Relaxed surfaces of NaLaVO4 (P4/nmm)

Miller indices refer to the conventional cell with roughly a = 3.8 Å, c = 12.8 Å. A slab's termination, or an adsorbate's site, needn't be the most stable one. Unless it was free, the lattice is the bulk crystal's, which may come from another functional.

A (001) slab (4 La, 4 Na, 16 O and 4 V atoms), relaxed in r2SCAN:
28
Lattice="5.33 0 0 0 5.33 0 0 0 26.0565" pbc="T T F"
O 2.665 1.333 7.81
O 0 3.998 7.81
Na 0 1.333 8.004
Na 2.665 3.998 8.004
V 2.665 1.333 9.475
V 0 3.998 9.475
O 1.333 0 9.902
O 3.998 0 9.902
O 1.333 2.665 9.902
O 3.998 2.665 9.902
La 0 1.333 11.588
La 2.665 3.998 11.588
O 2.665 1.333 12.076
O 0 3.998 12.076
O 0 1.333 13.981
O 2.665 3.998 13.981
La 2.665 1.333 14.468
La 0 3.998 14.468
O 1.333 0 16.154
O 3.998 0 16.154
O 1.333 2.665 16.154
O 3.998 2.665 16.154
V 0 1.333 16.582
V 2.665 3.998 16.582
Na 2.665 1.333 18.052
Na 0 3.998 18.052
O 0 1.333 18.246
O 2.665 3.998 18.246
